Relaxed crystal structures

Zr8C4N3 (C2/m), relaxed in r2SCAN:
{"group": "C2/m", "cell": {"a": 9.308, "b": 9.318, "c": 6.583, "beta": 134.91}, "sites": [["Zr", "4g", 0, 0.2438, 0], ["Zr", "4h", 0, 0.2519, 0.5], ["Zr", "4i", 0.2431, 0, 0.486], ["Zr", "4i", 0.244, 0, 0.9989], ["C", "2a", 0, 0, 0], ["C", "2d", 0, 0.5, 0.5], ["C", "4e", 0.25, 0.25, 0], ["N", "2c", 0, 0, 0.5], ["N", "4f", 0.25, 0.25, 0.5]]}

Zr3FeC (Cmcm), relaxed in r2SCAN:
{"group": "Cmcm", "cell": {"a": 3.334, "b": 11.626, "c": 8.889}, "sites": [["Zr", "4c", 0, 0.4403, 0.25], ["Zr", "8f", 0, 0.1303, 0.0577], ["Fe", "4c", 0, 0.7573, 0.25], ["C", "4b", 0, 0.5, 0]]}

Zr3CoC (Cmcm), relaxed in r2SCAN:
{"group": "Cmcm", "cell": {"a": 3.319, "b": 11.338, "c": 8.896}, "sites": [["Zr", "4c", 0, 0.4323, 0.25], ["Zr", "8f", 0, 0.1319, 0.0647], ["Co", "4c", 0, 0.7509, 0.25], ["C", "4b", 0, 0.5, 0]]}

Zr5Co3C (P4/mmm), relaxed in r2SCAN:
{"group": "P4/mmm", "cell": {"a": 3.277, "c": 14.015}, "sites": [["Zr", "1c", 0.5, 0.5, 0], ["C", "1a", 0, 0, 0], ["Zr", "2g", 0, 0, 0.163], ["Co", "2h", 0.5, 0.5, 0.2723], ["Zr", "2g", 0, 0, 0.3869], ["Co", "1d", 0.5, 0.5, 0.5]]}

Hf2Zr2CN3 (R-3m), relaxed in r2SCAN:
{"group": "R-3m", "cell": {"a": 3.242, "c": 31.812}, "sites": [["C", "3a", 0, 0, 0], ["Zr", "6c", 0, 0, 0.1257], ["N", "6c", 0, 0, 0.2502], ["Hf", "6c", 0, 0, 0.3743], ["N", "3b", 0, 0, 0.5]]}

Zr2(CN2)N2 (P-3m1), relaxed in r2SCAN:
{"group": "P-3m1", "cell": {"a": 3.551, "c": 8.053}, "sites": [["Zr", "2d", "1/3", "2/3", 0.165], ["N", "2d", "1/3", "2/3", 0.8942], ["N", "2c", 0, 0, 0.3478], ["C", "1b", 0, 0, 0.5]]}

Zr2(CN2)N2 (Immm), relaxed in r2SCAN:
{"group": "Immm", "cell": {"a": 3.412, "b": 4.173, "c": 14.891}, "sites": [["C", "2a", 0, 0, 0], ["N", "4i", 0, 0, 0.082], ["Zr", "4j", 0.5, 0, 0.1893], ["N", "4i", 0, 0, 0.2754]]}

Zr2(CN2)N2 (P63/mmc), relaxed in r2SCAN:
{"group": "P6_3/mmc", "cell": {"a": 3.551, "c": 16.111}, "sites": [["Zr", "4f", "1/3", "2/3", 0.0825], ["N", "4f", "1/3", "2/3", 0.9471], ["N", "4e", 0, 0, 0.1739], ["C", "2b", 0, 0, 0.25]]}

Zr2(CN2)N2 (P21/c), relaxed in r2SCAN:
{"group": "P2_1/c", "cell": {"a": 6.752, "b": 5.252, "c": 5.545, "beta": 123.33}, "sites": [["Zr", "4e", 0.3323, 0.0279, 0.135], ["N", "4e", 0.4612, 0.752, 0.4666], ["N", "4e", 0.0479, 0.2932, 0.1217], ["C", "2c", 0, 0.5, 0]]}
